Relaxed structures from a DFT study of Mo on W's site at the coherent twin boundary on (112) in W (Im-3m)

They can include metastable forms and reference structures, such as a clean host or a free molecule. Learned potentials proposed many of the starting structures, and made any amorphous part.

A guest at one site (MoW167), relaxed in r2SCAN with the slip held:
168
Lattice="0 -8.9631 0 8.2331 4.4815 0 0 0 36.4246" pbc="T T T"
W 0.916 -6.722 1.211
W 3.661 -6.722 1.211
W 0.916 -2.241 1.211
W 3.661 -2.241 1.211
W 6.405 -2.241 1.211
W 6.405 2.241 1.211
W 0.004 -4.482 2.506
W 2.748 -4.481 2.506
W 5.493 -4.481 2.506
W 0.004 0 2.506
W 2.748 0 2.506
W 5.493 0 2.506
W 1.837 -6.722 3.803
W 1.837 -2.241 3.802
W 4.581 -2.241 3.802
W 7.326 -2.241 3.803
W 4.581 2.241 3.801
W 7.326 2.241 3.802
W 0.926 -4.482 5.09
W 3.67 -4.481 5.089
W 6.415 -4.481 5.089
W 0.926 0.001 5.09
W 3.67 0 5.089
W 6.415 0 5.089
W 0.001 -6.722 6.39
W 2.745 -6.722 6.388
W 0 -2.241 6.388
W 2.744 -2.241 6.389
W 5.49 -2.241 6.39
W 5.488 2.241 6.388
W 1.836 -4.482 7.653
W 4.58 -4.482 7.652
W 7.324 -4.483 7.652
W 1.836 0.001 7.653
W 4.58 0 7.652
W 7.324 0.001 7.652
Mo 0.903 -6.722 9.022
W 3.646 -6.722 9.022
W 0.903 -2.241 9.022
W 3.65 -2.241 9.022
W 6.395 -2.241 9.022
W 6.389 2.241 9.022
W 1.836 -4.482 10.391
W 4.58 -4.482 10.392
W 7.324 -4.483 10.392
W 1.836 0.001 10.391
W 4.58 0 10.392
W 7.324 0.001 10.392
W 0.001 -6.722 11.655
W 2.745 -6.722 11.657
W 0 -2.241 11.656
W 2.744 -2.241 11.656
W 5.49 -2.241 11.655
W 5.488 2.241 11.657
W 0.926 -4.482 12.955
W 3.67 -4.481 12.956
W 6.415 -4.481 12.956
W 0.926 0.001 12.955
W 3.67 0 12.956
W 6.415 0 12.956
W 1.837 -6.722 14.242
W 1.837 -2.241 14.242
W 4.581 -2.241 14.242
W 7.326 -2.241 14.242
W 4.581 2.241 14.243
W 7.326 2.241 14.243
W 0.004 -4.482 15.538
W 2.748 -4.481 15.538
W 5.493 -4.481 15.539
W 0.004 0 15.538
W 2.748 0 15.538
W 5.493 0 15.539
W 0.916 -6.722 16.833
W 3.661 -6.722 16.834
W 0.916 -2.241 16.833
W 3.661 -2.241 16.833
W 6.405 -2.241 16.833
W 6.405 2.241 16.834
W 1.83 -4.482 18.128
W 4.574 -4.481 18.128
W 7.318 -4.482 18.128
W 1.83 0 18.128
W 4.574 0 18.128
W 7.318 0 18.128
W 2.743 -6.722 19.423
W 2.743 -2.241 19.423
W 5.487 -2.241 19.423
W 8.232 -2.241 19.423
W 5.487 2.241 19.423
W 8.232 2.241 19.423
W 0.911 -4.482 20.718
W 3.655 -4.482 20.718
W 6.4 -4.482 20.718
W 0.911 0 20.718
W 3.655 0 20.718
W 6.4 0 20.718
W 1.822 -6.722 22.014
W 1.822 -2.241 22.014
W 4.567 -2.241 22.014
W 7.311 -2.241 22.014
W 4.567 2.241 22.014
W 7.311 2.241 22.014
W 2.733 -4.482 23.301
W 5.478 -4.482 23.301
W 8.222 -4.482 23.301
W 2.733 0 23.301
W 5.478 0 23.301
W 8.222 0 23.301
W 0.915 -6.722 24.6
W 3.659 -6.722 24.6
W 0.915 -2.241 24.601
W 3.659 -2.241 24.601
W 6.403 -2.241 24.601
W 6.403 2.241 24.601
W 1.823 -4.482 25.865
W 4.567 -4.482 25.865
W 7.312 -4.482 25.865
W 1.823 0 25.865
W 4.567 0 25.865
W 7.312 0 25.865
W 0.011 -6.722 27.235
W 2.756 -6.722 27.235
W 0.011 -2.241 27.235
W 2.756 -2.241 27.235
W 5.5 -2.241 27.235
W 5.5 2.241 27.235
W 1.823 -4.482 28.605
W 4.567 -4.482 28.605
W 7.312 -4.482 28.605
W 1.823 0 28.605
W 4.567 0 28.605
W 7.312 0 28.605
W 0.915 -6.722 29.869
W 3.659 -6.722 29.869
W 0.915 -2.241 29.869
W 3.659 -2.241 29.869
W 6.403 -2.241 29.869
W 6.403 2.241 29.869
W 2.733 -4.482 31.169
W 5.478 -4.482 31.169
W 8.222 -4.482 31.169
W 2.733 0 31.169
W 5.478 0 31.169
W 8.222 0 31.169
W 1.822 -6.722 32.456
W 1.822 -2.241 32.455
W 4.567 -2.241 32.455
W 7.311 -2.241 32.455
W 4.567 2.241 32.455
W 7.311 2.241 32.456
W 0.911 -4.482 33.751
W 3.655 -4.482 33.751
W 6.4 -4.482 33.751
W 0.911 0 33.751
W 3.655 0 33.751
W 6.4 0 33.751
W 2.743 -6.722 35.047
W 2.743 -2.241 35.047
W 5.487 -2.241 35.047
W 8.232 -2.241 35.047
W 5.487 2.241 35.047
W 8.232 2.241 35.047
W 1.83 -4.482 36.341
W 4.574 -4.481 36.341
W 7.318 -4.482 36.341
W 1.83 0 36.341
W 4.574 0 36.341
W 7.318 0 36.341

A guest at one site (MoW167), relaxed in r2SCAN with the slip held:
168
Lattice="0 -8.9631 0 8.2331 4.4815 0 0 0 36.4246" pbc="T T T"
W 0.917 -6.722 1.212
W 3.661 -6.722 1.212
W 0.917 -2.241 1.212
W 3.661 -2.241 1.212
W 6.405 -2.241 1.212
W 6.405 2.241 1.212
W 0.004 -4.482 2.507
W 2.748 -4.482 2.507
W 5.493 -4.482 2.507
W 0.004 0 2.508
W 2.748 0 2.507
W 5.493 0 2.506
W 1.837 -6.723 3.804
W 1.837 -2.24 3.804
W 4.581 -2.241 3.803
W 7.326 -2.241 3.803
W 4.581 2.241 3.803
W 7.326 2.241 3.803
W 0.926 -4.482 5.09
W 3.67 -4.482 5.09
W 6.416 -4.482 5.09
W 0.927 0 5.092
W 3.67 0 5.089
W 6.414 0 5.089
W 2.744 -6.724 6.391
W 2.744 -2.239 6.391
W 5.488 -2.24 6.389
W 8.232 -2.241 6.388
W 5.488 2.24 6.389
W 8.232 2.241 6.388
W 1.835 -4.482 7.651
W 4.581 -4.482 7.653
W 7.324 -4.482 7.652
Mo 1.837 0 7.651
W 4.579 0 7.652
W 7.323 0 7.653
W 0.903 -6.722 9.023
W 3.649 -6.721 9.022
W 0.903 -2.241 9.023
W 3.649 -2.242 9.022
W 6.393 -2.241 9.022
W 6.393 2.241 9.022
W 1.837 -4.482 10.391
W 4.581 -4.482 10.392
W 7.328 -4.482 10.39
W 1.837 0 10.387
W 4.579 0 10.39
W 7.324 0 10.392
W 0.001 -6.722 11.654
W 2.745 -6.723 11.655
W 0.001 -2.241 11.654
W 2.745 -2.24 11.655
W 5.489 -2.241 11.656
W 5.489 2.241 11.656
W 0.926 -4.482 12.955
W 3.671 -4.482 12.955
W 6.415 -4.482 12.955
W 0.926 0 12.954
W 3.671 0 12.955
W 6.415 0 12.955
W 1.837 -6.722 14.242
W 1.837 -2.241 14.242
W 4.582 -2.241 14.242
W 7.326 -2.241 14.242
W 4.582 2.241 14.242
W 7.326 2.241 14.242
W 0.004 -4.482 15.538
W 2.748 -4.482 15.538
W 5.493 -4.482 15.538
W 0.004 0 15.538
W 2.748 0 15.538
W 5.493 0 15.538
W 0.916 -6.722 16.833
W 3.661 -6.722 16.833
W 0.916 -2.241 16.833
W 3.661 -2.241 16.833
W 6.405 -2.241 16.833
W 6.405 2.241 16.833
W 1.829 -4.482 18.128
W 4.574 -4.482 18.128
W 7.318 -4.482 18.128
W 1.83 0 18.128
W 4.574 0 18.128
W 7.318 0 18.128
W 2.743 -6.722 19.422
W 2.743 -2.241 19.422
W 5.487 -2.241 19.423
W 8.231 -2.241 19.422
W 5.487 2.241 19.423
W 8.231 2.241 19.422
W 0.911 -4.482 20.718
W 3.655 -4.482 20.718
W 6.399 -4.482 20.718
W 0.911 0 20.718
W 3.655 0 20.718
W 6.399 0 20.718
W 1.822 -6.722 22.014
W 1.822 -2.241 22.014
W 4.566 -2.241 22.014
W 7.311 -2.241 22.014
W 4.566 2.241 22.014
W 7.311 2.241 22.014
W 2.733 -4.482 23.301
W 5.477 -4.482 23.301
W 8.222 -4.482 23.301
W 2.733 0 23.301
W 5.477 0 23.301
W 8.222 0 23.301
W 0.914 -6.722 24.601
W 3.659 -6.722 24.6
W 0.914 -2.241 24.601
W 3.659 -2.241 24.6
W 6.403 -2.241 24.6
W 6.403 2.241 24.6
W 1.823 -4.482 25.865
W 4.567 -4.482 25.865
W 7.311 -4.482 25.865
W 1.823 0 25.865
W 4.567 0 25.865
W 7.311 0 25.865
W 0.011 -6.722 27.235
W 2.756 -6.722 27.235
W 0.011 -2.241 27.235
W 2.756 -2.241 27.235
W 5.5 -2.241 27.235
W 5.5 2.241 27.235
W 1.823 -4.482 28.605
W 4.567 -4.482 28.605
W 7.312 -4.482 28.605
W 1.823 0 28.605
W 4.567 0 28.605
W 7.312 0 28.605
W 0.915 -6.722 29.869
W 3.659 -6.722 29.869
W 0.915 -2.241 29.869
W 3.659 -2.241 29.869
W 6.403 -2.241 29.869
W 6.403 2.241 29.869
W 2.733 -4.482 31.169
W 5.478 -4.482 31.169
W 8.222 -4.482 31.169
W 2.733 0 31.169
W 5.478 0 31.169
W 8.222 0 31.169
W 1.823 -6.722 32.456
W 1.823 -2.241 32.456
W 4.567 -2.241 32.456
W 7.311 -2.241 32.456
W 4.567 2.241 32.456
W 7.311 2.241 32.456
W 0.911 -4.482 33.752
W 3.655 -4.482 33.752
W 6.4 -4.482 33.752
W 0.911 0 33.752
W 3.656 0 33.752
W 6.4 0 33.752
W 2.743 -6.722 35.047
W 2.743 -2.241 35.047
W 5.488 -2.241 35.047
W 8.232 -2.241 35.047
W 5.488 2.241 35.047
W 8.232 2.241 35.047
W 1.83 -4.482 36.342
W 4.574 -4.482 36.342
W 7.319 -4.482 36.342
W 1.83 0 36.342
W 4.574 0 36.342
W 7.319 0 36.342

A guest at one site (MoW167), relaxed in r2SCAN with the slip held:
168
Lattice="0 -8.9631 0 8.2331 4.4815 0 0 0 36.4246" pbc="T T T"
W 0.916 -6.722 1.211
W 3.66 -6.722 1.211
W 0.916 -2.241 1.212
W 3.66 -2.241 1.211
W 6.405 -2.241 1.213
W 6.405 2.241 1.211
W 0.004 -4.482 2.507
W 2.748 -4.481 2.506
W 5.492 -4.482 2.506
W 0.004 0.001 2.507
W 2.748 0 2.506
W 5.492 0 2.506
W 1.836 -6.722 3.801
W 1.836 -2.241 3.803
W 4.581 -2.241 3.803
W 7.325 -2.241 3.804
W 4.58 2.241 3.802
W 7.325 2.241 3.802
W 0.925 -4.483 5.09
W 3.669 -4.482 5.089
W 6.414 -4.482 5.088
W 0.925 0.001 5.09
W 3.669 0.001 5.089
W 6.414 0 5.088
Mo 0 -6.722 6.388
W 2.742 -6.722 6.388
W -0.001 -2.241 6.388
W 2.745 -2.241 6.389
W 5.49 -2.241 6.388
W 5.488 2.241 6.389
W 1.837 -4.481 7.652
W 4.581 -4.481 7.652
W 7.326 -4.479 7.651
W 1.837 -0.001 7.652
W 4.581 -0.001 7.652
W 7.326 -0.003 7.651
W 0.902 -6.722 9.02
W 3.646 -6.722 9.021
W 0.902 -2.241 9.021
W 3.647 -2.241 9.022
W 6.391 -2.241 9.023
W 6.391 2.241 9.021
W 1.835 -4.483 10.391
W 4.58 -4.482 10.392
W 7.324 -4.482 10.391
W 1.835 0.001 10.391
W 4.58 0 10.392
W 7.324 0.001 10.391
W -0.001 -6.722 11.654
W 2.744 -6.722 11.656
W 0 -2.241 11.656
W 2.744 -2.241 11.655
W 5.488 -2.241 11.657
W 5.488 2.241 11.656
W 0.925 -4.482 12.956
W 3.67 -4.482 12.956
W 6.414 -4.482 12.955
W 0.925 0 12.956
W 3.67 0 12.956
W 6.414 0 12.955
W 1.836 -6.722 14.242
W 1.836 -2.241 14.242
W 4.581 -2.241 14.242
W 7.325 -2.241 14.242
W 4.581 2.241 14.242
W 7.325 2.241 14.242
W 0.004 -4.482 15.538
W 2.748 -4.481 15.539
W 5.492 -4.482 15.538
W 0.004 0 15.538
W 2.748 0 15.539
W 5.492 0 15.538
W 0.916 -6.722 16.833
W 3.661 -6.722 16.833
W 0.916 -2.241 16.833
W 3.66 -2.241 16.833
W 6.405 -2.241 16.833
W 6.405 2.241 16.833
W 1.83 -4.482 18.128
W 4.574 -4.482 18.128
W 7.318 -4.482 18.128
W 1.83 0 18.128
W 4.574 0 18.128
W 7.318 0 18.128
W 2.743 -6.722 19.423
W 2.743 -2.241 19.423
W 5.487 -2.241 19.423
W 8.232 -2.241 19.423
W 5.487 2.241 19.423
W 8.232 2.241 19.423
W 0.911 -4.482 20.718
W 3.655 -4.482 20.718
W 6.4 -4.482 20.718
W 0.911 0 20.718
W 3.655 0 20.718
W 6.4 0 20.718
W 1.823 -6.722 22.014
W 1.823 -2.241 22.014
W 4.567 -2.241 22.014
W 7.312 -2.241 22.014
W 4.567 2.241 22.014
W 7.312 2.241 22.014
W 2.734 -4.482 23.301
W 5.478 -4.482 23.301
W 8.222 -4.482 23.301
W 2.734 0 23.301
W 5.478 0 23.301
W 8.222 0 23.301
W 0.915 -6.722 24.601
W 3.66 -6.722 24.601
W 0.915 -2.241 24.601
W 3.66 -2.241 24.601
W 6.404 -2.241 24.601
W 6.404 2.241 24.601
W 1.823 -4.482 25.865
W 4.568 -4.482 25.865
W 7.312 -4.482 25.865
W 1.823 0 25.865
W 4.568 0 25.865
W 7.312 0 25.865
W 0.012 -6.722 27.235
W 2.757 -6.722 27.235
W 0.012 -2.241 27.235
W 2.757 -2.241 27.235
W 5.501 -2.241 27.235
W 5.501 2.241 27.235
W 1.823 -4.482 28.605
W 4.568 -4.482 28.605
W 7.312 -4.482 28.605
W 1.823 0 28.605
W 4.568 0 28.605
W 7.312 0 28.605
W 0.915 -6.722 29.869
W 3.66 -6.722 29.869
W 0.915 -2.241 29.869
W 3.66 -2.241 29.869
W 6.404 -2.241 29.869
W 6.404 2.241 29.869
W 2.734 -4.482 31.169
W 5.478 -4.482 31.169
W 8.222 -4.482 31.169
W 2.734 0 31.169
W 5.478 0 31.169
W 8.222 0 31.169
W 1.823 -6.722 32.456
W 1.823 -2.241 32.456
W 4.567 -2.241 32.456
W 7.311 -2.241 32.456
W 4.567 2.241 32.456
W 7.311 2.241 32.456
W 0.911 -4.481 33.752
W 3.655 -4.481 33.752
W 6.4 -4.482 33.752
W 0.911 0 33.752
W 3.655 0 33.752
W 6.4 0 33.752
W 2.743 -6.722 35.047
W 2.743 -2.241 35.047
W 5.487 -2.241 35.047
W 8.231 -2.241 35.047
W 5.487 2.241 35.047
W 8.232 2.241 35.047
W 1.83 -4.481 36.341
W 4.574 -4.481 36.341
W 7.318 -4.482 36.342
W 1.83 0 36.341
W 4.574 0 36.341
W 7.318 0 36.342

A guest at one site (MoW167), relaxed in r2SCAN with the slip held:
168
Lattice="0 -8.9631 0 8.2331 4.4815 0 0 0 36.4246" pbc="T T T"
Mo 0.916 -6.722 1.211
W 3.658 -6.722 1.211
W 0.916 -2.241 1.211
W 3.662 -2.241 1.211
W 6.407 -2.241 1.211
W 6.404 2.241 1.21
W 0.005 -4.483 2.504
W 2.749 -4.481 2.506
W 5.494 -4.481 2.505
W 0.005 0.001 2.504
W 2.749 -0.001 2.506
W 5.494 0 2.505
W 1.836 -6.722 3.8
W 1.837 -2.241 3.801
W 4.582 -2.241 3.802
W 7.325 -2.241 3.802
W 4.58 2.241 3.801
W 7.326 2.241 3.8
W 0.926 -4.482 5.087
W 3.67 -4.482 5.088
W 6.415 -4.482 5.088
W 0.926 0.001 5.087
W 3.67 0 5.088
W 6.415 0 5.088
W 0 -6.722 6.388
W 2.744 -6.722 6.387
W 0 -2.241 6.388
W 2.744 -2.241 6.388
W 5.488 -2.241 6.388
W 5.488 2.241 6.388
W 1.836 -4.481 7.651
W 4.58 -4.482 7.652
W 7.325 -4.482 7.652
W 1.836 0 7.651
W 4.58 0 7.652
W 7.325 0 7.652
W 0.903 -6.722 9.022
W 3.647 -6.722 9.021
W 0.902 -2.241 9.022
W 3.647 -2.241 9.022
W 6.391 -2.241 9.022
W 6.391 2.241 9.022
W 1.836 -4.482 10.392
W 4.58 -4.482 10.392
W 7.325 -4.482 10.392
W 1.836 0 10.392
W 4.58 0 10.392
W 7.325 0 10.392
W 0 -6.722 11.656
W 2.744 -6.722 11.656
W -0.001 -2.241 11.656
W 2.744 -2.241 11.656
W 5.488 -2.241 11.656
W 5.488 2.241 11.656
W 0.926 -4.482 12.956
W 3.67 -4.482 12.956
W 6.414 -4.482 12.956
W 0.926 0 12.956
W 3.67 0 12.956
W 6.414 0 12.956
W 1.836 -6.722 14.243
W 1.836 -2.241 14.243
W 4.581 -2.241 14.243
W 7.325 -2.241 14.243
W 4.581 2.241 14.243
W 7.325 2.241 14.243
W 0.004 -4.482 15.539
W 2.748 -4.482 15.539
W 5.493 -4.482 15.539
W 0.004 0 15.539
W 2.748 0 15.539
W 5.493 0 15.539
W 0.916 -6.722 16.834
W 3.66 -6.722 16.834
W 0.916 -2.241 16.834
W 3.66 -2.241 16.834
W 6.405 -2.241 16.834
W 6.405 2.241 16.834
W 1.83 -4.482 18.128
W 4.574 -4.482 18.128
W 7.318 -4.482 18.128
W 1.83 0 18.128
W 4.574 0 18.128
W 7.318 0 18.128
W 2.743 -6.722 19.423
W 2.743 -2.241 19.423
W 5.487 -2.241 19.423
W 8.232 -2.241 19.423
W 5.487 2.241 19.423
W 8.232 2.241 19.423
W 0.911 -4.482 20.718
W 3.655 -4.482 20.718
W 6.4 -4.482 20.718
W 0.911 0 20.718
W 3.655 0 20.718
W 6.4 0 20.718
W 1.823 -6.722 22.014
W 1.823 -2.241 22.014
W 4.567 -2.241 22.014
W 7.311 -2.241 22.014
W 4.567 2.241 22.014
W 7.311 2.241 22.014
W 2.734 -4.482 23.301
W 5.478 -4.482 23.301
W 8.222 -4.482 23.301
W 2.734 0 23.301
W 5.478 0 23.301
W 8.222 0 23.301
W 0.915 -6.722 24.601
W 3.66 -6.722 24.601
W 0.915 -2.241 24.601
W 3.66 -2.241 24.601
W 6.404 -2.241 24.601
W 6.404 2.241 24.601
W 1.823 -4.482 25.865
W 4.568 -4.482 25.865
W 7.312 -4.481 25.865
W 1.823 0 25.865
W 4.568 0 25.865
W 7.312 0 25.865
W 0.012 -6.722 27.235
W 2.757 -6.722 27.235
W 0.012 -2.241 27.235
W 2.757 -2.241 27.235
W 5.501 -2.241 27.235
W 5.501 2.241 27.235
W 1.823 -4.481 28.605
W 4.568 -4.481 28.605
W 7.312 -4.482 28.605
W 1.823 0 28.605
W 4.568 0 28.605
W 7.312 0 28.605
W 0.915 -6.722 29.869
W 3.66 -6.722 29.869
W 0.915 -2.241 29.869
W 3.659 -2.241 29.869
W 6.404 -2.241 29.87
W 6.404 2.241 29.869
W 2.734 -4.481 31.169
W 5.478 -4.481 31.169
W 8.222 -4.482 31.169
W 2.734 0 31.169
W 5.478 0 31.169
W 8.222 0 31.169
W 1.823 -6.722 32.456
W 1.822 -2.241 32.456
W 4.567 -2.241 32.456
W 7.312 -2.241 32.457
W 4.567 2.241 32.455
W 7.311 2.241 32.456
W 0.911 -4.482 33.753
W 3.655 -4.481 33.752
W 6.4 -4.481 33.752
W 0.911 0.001 33.753
W 3.655 0 33.752
W 6.4 0 33.752
W 2.743 -6.722 35.046
W 2.742 -2.241 35.048
W 5.488 -2.241 35.047
W 8.232 -2.241 35.048
W 5.487 2.241 35.046
W 8.232 2.241 35.047
W 1.829 -4.483 36.342
W 4.573 -4.482 36.341
W 7.318 -4.482 36.341
W 1.829 0.001 36.342
W 4.573 0.001 36.341
W 7.318 0 36.341

A guest at one site (MoW167), relaxed in r2SCAN with the slip held:
168
Lattice="0 -8.9631 0 8.2331 4.4815 0 0 0 36.4246" pbc="T T T"
W 0.917 -6.724 1.209
W 3.661 -6.722 1.211
W 0.917 -2.239 1.209
W 3.661 -2.241 1.211
W 6.406 -2.241 1.21
W 6.406 2.241 1.21
W 0.005 -4.482 2.504
W 2.748 -4.482 2.505
W 5.493 -4.482 2.506
W 0.004 0 2.506
W 2.748 0 2.503
W 5.492 0 2.504
W 1.836 -6.723 3.8
W 1.836 -2.24 3.8
W 4.581 -2.241 3.801
W 7.325 -2.241 3.801
W 4.581 2.241 3.801
W 7.325 2.241 3.801
W 0.926 -4.482 5.088
W 3.67 -4.482 5.088
W 6.414 -4.482 5.088
W 0.926 0 5.088
W 3.67 0 5.087
W 6.414 0 5.088
W 0 -6.722 6.388
W 2.744 -6.722 6.388
W 0 -2.241 6.388
W 2.744 -2.241 6.388
W 5.488 -2.24 6.388
W 5.488 2.24 6.388
W 1.836 -4.482 7.652
W 4.58 -4.482 7.652
W 7.324 -4.482 7.652
W 1.836 0 7.652
W 4.58 0 7.651
W 7.325 0 7.652
W 0.902 -6.722 9.022
W 3.647 -6.722 9.022
W 0.902 -2.241 9.022
W 3.647 -2.241 9.022
W 6.391 -2.241 9.022
W 6.391 2.241 9.022
W 1.836 -4.482 10.392
W 4.58 -4.482 10.392
W 7.324 -4.482 10.392
W 1.836 0 10.392
W 4.58 0 10.392
W 7.324 0 10.392
W -0.001 -6.722 11.656
W 2.744 -6.722 11.656
W -0.001 -2.241 11.656
W 2.744 -2.241 11.656
W 5.488 -2.241 11.656
W 5.488 2.241 11.656
W 0.926 -4.482 12.956
W 3.67 -4.482 12.956
W 6.414 -4.482 12.956
W 0.925 0 12.956
W 3.67 0 12.956
W 6.414 0 12.956
W 1.836 -6.722 14.243
W 1.836 -2.241 14.243
W 4.581 -2.241 14.243
W 7.325 -2.241 14.243
W 4.581 2.241 14.243
W 7.325 2.241 14.243
W 0.004 -4.482 15.539
W 2.748 -4.482 15.539
W 5.493 -4.482 15.539
W 0.004 0 15.539
W 2.748 0 15.539
W 5.493 0 15.539
W 0.916 -6.722 16.834
W 3.661 -6.722 16.834
W 0.916 -2.241 16.834
W 3.661 -2.241 16.834
W 6.405 -2.241 16.834
W 6.405 2.241 16.834
W 1.83 -4.482 18.128
W 4.574 -4.482 18.128
W 7.318 -4.482 18.128
W 1.83 0 18.128
W 4.574 0 18.128
W 7.318 0 18.128
W 2.743 -6.722 19.423
W 2.743 -2.241 19.423
W 5.487 -2.241 19.423
W 8.232 -2.241 19.423
W 5.487 2.241 19.423
W 8.232 2.241 19.423
W 0.911 -4.482 20.718
W 3.655 -4.482 20.718
W 6.4 -4.482 20.718
W 0.911 0 20.718
W 3.655 0 20.718
W 6.4 0 20.718
W 1.823 -6.722 22.014
W 1.823 -2.241 22.014
W 4.567 -2.241 22.014
W 7.312 -2.241 22.014
W 4.567 2.241 22.014
W 7.312 2.241 22.014
W 2.734 -4.482 23.301
W 5.478 -4.482 23.301
W 8.222 -4.482 23.301
W 2.734 0 23.301
W 5.478 0 23.301
W 8.222 0 23.301
W 0.915 -6.722 24.601
W 3.66 -6.722 24.601
W 0.915 -2.241 24.601
W 3.66 -2.241 24.601
W 6.404 -2.241 24.601
W 6.404 2.241 24.601
W 1.824 -4.482 25.865
W 4.568 -4.482 25.865
W 7.312 -4.482 25.865
W 1.823 0 25.865
W 4.568 0 25.865
W 7.312 0 25.865
W 0.012 -6.722 27.235
W 2.757 -6.722 27.235
W 0.012 -2.241 27.235
W 2.757 -2.241 27.235
W 5.501 -2.241 27.235
W 5.501 2.241 27.235
W 1.823 -4.482 28.605
W 4.567 -4.482 28.605
W 7.312 -4.482 28.606
W 1.823 0 28.605
W 4.568 0 28.605
W 7.312 0 28.605
W 0.915 -6.722 29.869
W 3.66 -6.722 29.869
W 0.915 -2.241 29.869
W 3.66 -2.241 29.869
W 6.404 -2.241 29.869
W 6.404 2.241 29.869
W 2.733 -4.482 31.169
W 5.478 -4.482 31.169
W 8.223 -4.482 31.17
W 2.734 0 31.169
W 5.478 0 31.169
W 8.222 0 31.169
W 1.823 -6.723 32.457
W 1.823 -2.24 32.457
W 4.567 -2.241 32.456
W 7.311 -2.241 32.456
W 4.567 2.241 32.456
W 7.311 2.241 32.456
W 0.911 -4.482 33.752
W 3.655 -4.482 33.753
W 6.4 -4.482 33.753
W 0.912 0 33.754
W 3.655 0 33.751
W 6.399 0 33.751
W 2.742 -6.724 35.048
W 2.742 -2.239 35.048
W 5.486 -2.24 35.046
W 8.231 -2.24 35.046
W 5.486 2.24 35.046
W 8.231 2.24 35.046
W 1.83 -4.482 36.341
W 4.575 -4.482 36.341
W 7.32 -4.482 36.341
Mo 1.83 0 36.341
W 4.572 0 36.341
W 7.317 0 36.34
